Relaxed structures from a DFT study of these cases:
- atomic B on the Si-terminated C54-TiSi2(111) surface; axes a < b < c, 1.5 B atoms/nm²
- subsurface interstitial B under the Si-terminated C54-TiSi2(111) surface; axes a < b < c, 1.5 B atoms/nm²
- inward diffusion of B at the Si-terminated C54-TiSi2(111) surface; axes a < b < c, 1.5 B atoms/nm²
- outward diffusion of B at the Si-terminated C54-TiSi2(111) surface; axes a < b < c, 1.5 B atoms/nm²
- the transition state for diffusion of B into the Si-terminated C54-TiSi2(111) surface; axes a < b < c, 1.5 B atoms/nm²

They can include metastable forms, forms that only their symmetry keeps from distorting, and reference structures, such as a clean host or a free molecule. Many lattices were held, and may come from another functional. Learned potentials proposed many of the starting structures, and made any amorphous part.

A slab (1 B, 36 Si and 18 Ti atoms), relaxed in rev-vdW-DF2 with the first 15 atoms held:
55
Lattice="7.6399 0 0 -3.5942 8.9087 0 0 0 24.4" pbc="T T F"
Si 1.923 2.756 5.5
Si -1.822 5.725 5.5
Si 2.073 8.695 5.5
Si 4.988 2.775 6.434
Si 1.243 5.744 6.434
Si -2.502 8.714 6.434
Ti 3.425 0.784 6.756
Ti -0.319 3.754 6.756
Ti 3.576 6.724 6.756
Ti 6.49 0.804 7.689
Ti 2.746 3.773 7.689
Ti -0.999 6.743 7.689
Si 1.183 1.783 8.011
Si 5.079 4.752 8.011
Si 1.334 7.722 8.011
Si 4.263 1.831 8.924
Si 0.513 4.802 8.922
Si 4.412 7.773 8.928
Si -1.099 2.861 9.215
Si 2.792 5.831 9.216
Si -0.952 8.804 9.2
Si 1.949 2.854 10.147
Si -1.793 5.807 10.136
Si 2.099 8.793 10.138
Ti 0.387 0.875 10.511
Ti 4.281 3.829 10.509
Ti 0.54 6.799 10.5
Ti 3.436 0.921 11.404
Ti -0.304 3.873 11.435
Ti 3.589 6.842 11.434
Si -1.709 7.776 11.648
Si 5.781 1.833 11.719
Si 2.027 4.811 11.715
Si 1.241 1.938 12.724
Si 5.135 4.865 12.704
Si 1.396 7.87 12.682
Si 3.509 2.917 13.033
Si -0.248 5.924 13.03
Si 3.672 8.896 13.001
Si -0.923 8.874 13.64
Si -1.075 2.954 13.735
Si 2.804 5.915 13.739
Ti -2.514 6.909 14.244
Ti 5 0.955 14.367
Ti 1.268 3.951 14.401
Ti 4.418 4.036 15.137
Ti 0.612 0.944 15.197
Ti 0.61 7.097 15.154
Si 2.978 8.059 15.47
B 2.994 0.133 15.628
Si 2.865 2.145 15.563
Si -1 5.277 15.635
Si -1.002 2.838 16.068
Si 2.761 5.74 16.09
Si -1.499 7.648 16.767

A slab (1 B, 36 Si and 18 Ti atoms), relaxed in rev-vdW-DF2 with the first 15 atoms held:
55
Lattice="7.6399 0 0 -3.5942 8.9087 0 0 0 24.4" pbc="T T F"
Si 1.923 2.756 5.5
Si -1.822 5.725 5.5
Si 2.073 8.695 5.5
Si 4.988 2.775 6.434
Si 1.243 5.744 6.434
Si -2.502 8.714 6.434
Ti 3.425 0.784 6.756
Ti -0.319 3.754 6.756
Ti 3.576 6.724 6.756
Ti 6.49 0.804 7.689
Ti 2.746 3.773 7.689
Ti -0.999 6.743 7.689
Si 1.183 1.783 8.011
Si 5.079 4.752 8.011
Si 1.334 7.722 8.011
Si 4.265 1.842 8.91
Si 0.517 4.794 8.929
Si 4.417 7.784 8.943
Si -1.08 2.867 9.202
Si 2.787 5.831 9.191
Si -0.942 8.797 9.216
Si 1.962 2.864 10.14
Si -1.788 5.833 10.138
Si 2.111 8.756 10.138
Ti 4.298 3.855 10.508
Ti 0.543 6.785 10.509
Ti 0.387 0.888 10.595
Ti 3.411 0.908 11.421
Ti 3.586 6.824 11.382
Si 5.674 1.855 11.514
Ti -0.282 3.844 11.466
Si 2.049 4.807 11.732
Si -1.705 7.769 11.739
Si 5.182 4.946 12.683
Si 1.348 7.865 12.678
B -0.468 1.669 12.818
Si 1.514 2.059 12.751
Si 3.699 2.996 12.984
Si -0.18 5.907 13.044
Si 3.622 8.594 13.091
Si 2.908 5.944 13.732
Si 2.699 0.029 13.764
Si -1.018 3.263 13.936
Ti 5.115 1.026 14.282
Ti -2.413 6.929 14.391
Ti 1.395 4.073 14.501
Ti 0.492 1.132 15.029
Ti 4.457 4.041 15.15
Ti 0.685 7.036 15.165
Si 2.868 2.139 15.484
Si 3.002 8.177 15.618
Si -0.885 5.173 15.652
Si 2.895 5.835 16.086
Si -0.946 8.743 16.123
Si -1.018 2.782 16.242

A slab (1 B, 36 Si and 18 Ti atoms), relaxed in rev-vdW-DF2 with the first 15 atoms held:
55
Lattice="7.6399 0 0 -3.5942 8.9087 0 0 0 24.4" pbc="T T F"
Si 1.923 2.756 5.5
Si -1.822 5.725 5.5
Si 2.073 8.695 5.5
Si 4.988 2.775 6.434
Si 1.243 5.744 6.434
Si -2.502 8.714 6.434
Ti 3.425 0.784 6.756
Ti -0.319 3.754 6.756
Ti 3.576 6.724 6.756
Ti 6.49 0.804 7.689
Ti 2.746 3.773 7.689
Ti -0.999 6.743 7.689
Si 1.183 1.783 8.011
Si 5.079 4.752 8.011
Si 1.334 7.722 8.011
Si 4.273 1.846 8.936
Si 0.533 4.804 8.927
Si 4.425 7.776 8.935
Si -1.085 2.879 9.218
Si 2.806 5.844 9.225
Si -0.949 8.816 9.233
Si 2.072 8.822 9.945
Si 1.956 2.851 10.155
Si -1.792 5.842 10.154
Ti 4.287 3.854 10.512
Ti 0.541 6.792 10.52
Ti 0.366 0.856 10.575
Ti -0.257 3.922 11.424
Ti 3.571 6.919 11.444
Ti 3.522 0.897 11.458
Si 2.077 4.826 11.741
Si -1.665 7.788 11.746
Si 5.761 2.12 11.794
B 5.932 0.134 11.933
Si 1.282 1.977 12.726
Si 5.097 4.92 12.706
Si 1.272 7.627 12.861
Si 3.533 2.957 13.017
Si -0.298 5.813 13.094
Si 3.951 8.874 13.131
Si 2.88 5.959 13.792
Si -0.856 8.897 13.816
Si -0.949 3.003 13.85
Ti 5.093 0.982 14.248
Ti 1.352 3.977 14.405
Ti -2.436 6.914 14.403
Ti 0.535 1.088 15.227
Ti 4.418 4.004 15.157
Ti 0.662 6.961 15.201
Si 2.884 2.089 15.523
Si -0.912 5.071 15.592
Si 2.971 8.111 15.575
Si 2.852 5.757 16.149
Si 6.464 2.698 16.2
Si -0.96 8.657 16.185

A slab (1 B, 36 Si and 18 Ti atoms), relaxed in rev-vdW-DF2 with the first 15 atoms held:
55
Lattice="7.6399 0 0 -3.5942 8.9087 0 0 0 24.4" pbc="T T F"
Si 1.923 2.756 5.5
Si -1.822 5.725 5.5
Si 2.073 8.695 5.5
Si 4.988 2.775 6.434
Si 1.243 5.744 6.434
Si -2.502 8.714 6.434
Ti 3.425 0.784 6.756
Ti -0.319 3.754 6.756
Ti 3.576 6.724 6.756
Ti 6.49 0.804 7.689
Ti 2.746 3.773 7.689
Ti -0.999 6.743 7.689
Si 1.183 1.783 8.011
Si 5.079 4.752 8.011
Si 1.334 7.722 8.011
Si 4.267 1.828 8.923
Si 0.525 4.818 8.941
Si 4.418 7.768 8.94
Si -1.094 2.868 9.196
Si 2.803 5.837 9.214
Si -0.936 8.792 9.22
Si 1.96 2.816 10.078
Si -1.79 5.844 10.149
Si 2.108 8.814 10.126
Ti 0.396 0.869 10.52
Ti 4.296 3.836 10.513
Ti 0.584 6.792 10.594
Ti 3.438 0.948 11.419
Ti -0.322 3.867 11.398
Ti 3.556 6.873 11.448
Si 2.121 4.662 11.623
Si 5.789 1.876 11.722
Si -1.689 7.804 11.745
Si 1.241 1.957 12.703
Si 5.025 4.87 12.723
Si 1.469 8.199 12.651
B 1.502 6.189 12.825
Si -0.483 5.879 12.998
Si 3.751 8.903 13.047
Si 3.512 2.936 13.055
Si 2.741 0.085 13.746
Si -1.029 3.007 13.768
Si 3.075 6.006 14.028
Ti 1.298 4.038 14.266
Ti -2.349 7.009 14.379
Ti 5.07 1.047 14.462
Ti 0.721 6.969 15.025
Ti 0.537 1.071 15.174
Ti 4.39 4.06 15.192
Si -0.895 5.119 15.537
Si 3.02 8.035 15.53
Si 2.802 2.203 15.579
Si -1.073 2.79 16.127
Si -0.827 8.746 16.083
Si 2.635 5.628 16.317

A slab (1 B, 36 Si and 18 Ti atoms), relaxed in rev-vdW-DF2 with the first 15 atoms held:
55
Lattice="7.6399 0 0 -3.5942 8.9087 0 0 0 24.4" pbc="T T F"
Si 1.923 2.756 5.5
Si -1.822 5.725 5.5
Si 2.073 8.695 5.5
Si 4.988 2.775 6.434
Si 1.243 5.744 6.434
Si -2.502 8.714 6.434
Ti 3.425 0.784 6.756
Ti -0.319 3.754 6.756
Ti 3.576 6.724 6.756
Ti 6.49 0.804 7.689
Ti 2.746 3.773 7.689
Ti -0.999 6.743 7.689
Si 1.183 1.783 8.011
Si 5.079 4.752 8.011
Si 1.334 7.722 8.011
Si 4.261 1.829 8.928
Si 0.515 4.803 8.926
Si 4.41 7.767 8.926
Si -1.102 2.865 9.213
Si 2.798 5.832 9.219
Si -0.951 8.798 9.202
Si 1.945 2.865 10.126
Si -1.8 5.824 10.146
Si 2.103 8.795 10.142
Ti 0.393 0.863 10.506
Ti 4.284 3.836 10.513
Ti 0.541 6.805 10.512
Ti 3.439 0.895 11.394
Ti -0.313 3.888 11.436
Ti 3.587 6.848 11.441
Si 5.783 1.836 11.71
Si 2.042 4.812 11.722
Si -1.712 7.781 11.698
Si 1.241 1.937 12.674
Si 5.13 4.892 12.731
Si 1.394 7.873 12.702
Si 3.522 2.948 12.941
Si -0.237 5.925 13.018
Si 3.67 8.892 13.02
Si -1.049 2.956 13.733
Si -0.921 8.904 13.744
Si 2.819 5.932 13.778
Ti 5.016 0.988 14.319
Ti 1.279 3.915 14.367
Ti -2.475 6.919 14.357
B 2.91 2.037 14.794
Ti 0.59 1.112 15.149
Ti 4.281 3.891 15.199
Ti 0.632 7.053 15.155
Si -0.96 5.118 15.515
Si 3.015 8.107 15.498
Si 2.958 0.266 16.086
Si -1.104 2.776 16.083
Si 2.783 5.763 16.142
Si 2.272 2.674 16.621

A slab (1 B, 36 Si and 18 Ti atoms), relaxed in rev-vdW-DF2 with the first 15 atoms held:
55
Lattice="7.6399 0 0 -3.5942 8.9087 0 0 0 24.4" pbc="T T F"
Si 1.923 2.756 5.5
Si -1.822 5.725 5.5
Si 2.073 8.695 5.5
Si 4.988 2.775 6.434
Si 1.243 5.744 6.434
Si -2.502 8.714 6.434
Ti 3.425 0.784 6.756
Ti -0.319 3.754 6.756
Ti 3.576 6.724 6.756
Ti 6.49 0.804 7.689
Ti 2.746 3.773 7.689
Ti -0.999 6.743 7.689
Si 1.183 1.783 8.011
Si 5.079 4.752 8.011
Si 1.334 7.722 8.011
Si 4.257 1.822 8.931
Si 0.51 4.791 8.929
Si 4.412 7.769 8.928
Si -1.107 2.856 9.212
Si 2.788 5.83 9.204
Si -0.953 8.798 9.225
Si 1.951 2.852 10.146
Si -1.814 5.843 10.154
Si 2.091 8.806 10.152
Ti 0.392 0.863 10.506
Ti 4.285 3.828 10.501
Ti 0.531 6.805 10.495
Ti 3.437 0.9 11.449
Ti -0.304 3.875 11.405
Ti 3.585 6.858 11.407
Si 5.784 1.868 11.742
Si 2.039 4.818 11.697
Si -1.703 7.8 11.78
Si 1.231 1.914 12.712
Si 5.124 4.865 12.675
Si 1.357 7.846 12.693
Si -0.271 5.912 12.949
Si 3.506 2.933 12.988
Si 3.652 8.862 12.99
Si 2.824 5.958 13.709
Si -1.006 2.957 13.865
Si -0.958 8.873 13.987
Ti 1.274 4.01 14.245
Ti 5.048 0.968 14.285
Ti -2.503 6.844 14.31
Ti 0.426 1.011 15.139
Ti 0.578 6.899 15.124
Ti 4.342 3.92 15.179
Si -0.961 4.877 15.452
Si 2.933 7.999 15.493
Si 2.542 2.244 15.639
Si 2.725 5.666 16.056
B 4.356 1.971 16.311
Si 6.281 2.457 16.336
Si 3.601 0.115 16.404

A slab (1 B, 36 Si and 18 Ti atoms), relaxed in rev-vdW-DF2 with the first 15 atoms held:
55
Lattice="7.6399 0 0 -3.5942 8.9087 0 0 0 24.4" pbc="T T F"
Si 1.923 2.756 5.5
Si -1.822 5.725 5.5
Si 2.073 8.695 5.5
Si 4.988 2.775 6.434
Si 1.243 5.744 6.434
Si -2.502 8.714 6.434
Ti 3.425 0.784 6.756
Ti -0.319 3.754 6.756
Ti 3.576 6.724 6.756
Ti 6.49 0.804 7.689
Ti 2.746 3.773 7.689
Ti -0.999 6.743 7.689
Si 1.183 1.783 8.011
Si 5.079 4.752 8.011
Si 1.334 7.722 8.011
Si 4.262 1.837 8.906
Si 0.513 4.811 8.933
Si 4.426 7.766 8.931
Si -1.09 2.882 9.177
Si 2.791 5.838 9.21
Si -0.946 8.791 9.222
Si 1.932 2.848 10.139
Si 2.115 8.761 10.132
Si -1.8 5.841 10.171
Ti 0.388 0.841 10.543
Ti 4.265 3.855 10.469
Ti 0.539 6.806 10.522
Ti 3.449 0.932 11.417
Ti 3.592 6.873 11.429
Si 5.744 1.871 11.518
Ti -0.304 3.798 11.452
Si 2.007 4.858 11.683
Si -1.646 7.76 11.823
Si 1.257 1.841 12.745
Si 5.211 4.82 12.712
Si 1.449 7.767 12.773
Si 3.385 3.123 12.862
Si -0.204 5.856 12.982
Si 3.802 8.778 13.099
B 4.621 1.514 13.378
Si 3.117 0.024 13.815
Si 6.504 2.649 13.763
Si 2.913 5.891 13.78
Ti 1.309 3.841 14.376
Ti -2.344 6.895 14.394
Ti 4.498 3.857 15.075
Ti 0.765 6.897 15.146
Ti 0.588 0.959 15.2
Ti 5.169 0.926 15.401
Si -0.881 5.099 15.534
Si 3.138 7.869 15.633
Si 2.812 2.092 15.687
Si -0.87 2.836 16.129
Si 2.891 5.522 16.129
Si -0.867 8.624 16.125

A slab (1 B, 36 Si and 18 Ti atoms), relaxed in rev-vdW-DF2 with the first 15 atoms held:
55
Lattice="7.6399 0 0 -3.5942 8.9087 0 0 0 24.4" pbc="T T F"
Si 1.923 2.756 5.5
Si -1.822 5.725 5.5
Si 2.073 8.695 5.5
Si 4.988 2.775 6.434
Si 1.243 5.744 6.434
Si -2.502 8.714 6.434
Ti 3.425 0.784 6.756
Ti -0.319 3.754 6.756
Ti 3.576 6.724 6.756
Ti 6.49 0.804 7.689
Ti 2.746 3.773 7.689
Ti -0.999 6.743 7.689
Si 1.183 1.783 8.011
Si 5.079 4.752 8.011
Si 1.334 7.722 8.011
Si 4.263 1.826 8.931
Si 0.516 4.806 8.922
Si 4.413 7.763 8.924
Si -1.099 2.864 9.209
Si 2.788 5.835 9.204
Si -0.943 8.805 9.227
Si 1.948 2.846 10.13
Si -1.787 5.836 10.132
Si 2.088 8.8 10.142
Ti 0.387 0.847 10.502
Ti 4.292 3.848 10.491
Ti 0.541 6.808 10.517
Ti -0.294 3.873 11.426
Ti 3.579 6.845 11.421
Ti 3.434 0.912 11.478
Si 5.789 1.833 11.719
Si 2.037 4.806 11.688
Si -1.726 7.796 11.717
Si 1.053 1.919 12.648
Si 5.227 4.981 12.668
Si 1.4 7.858 12.71
Si 3.653 3.169 12.801
Si -0.16 5.883 13.014
Si 3.67 8.827 13.021
Si -1.078 2.965 13.769
Si 2.842 5.887 13.755
Si -0.857 8.695 13.809
B 2.673 1.859 13.935
Ti 4.972 0.974 14.346
Ti 1.301 3.89 14.373
Ti -2.495 6.883 14.398
Ti 0.561 1.021 15.106
Ti 4.341 3.904 15.13
Ti 0.65 6.925 15.167
Si -0.952 5 15.495
Si 2.949 8.073 15.517
Si 2.786 2.113 16
Si 6.542 2.656 16.118
Si 2.858 5.72 16.116
Si -0.983 8.546 16.203
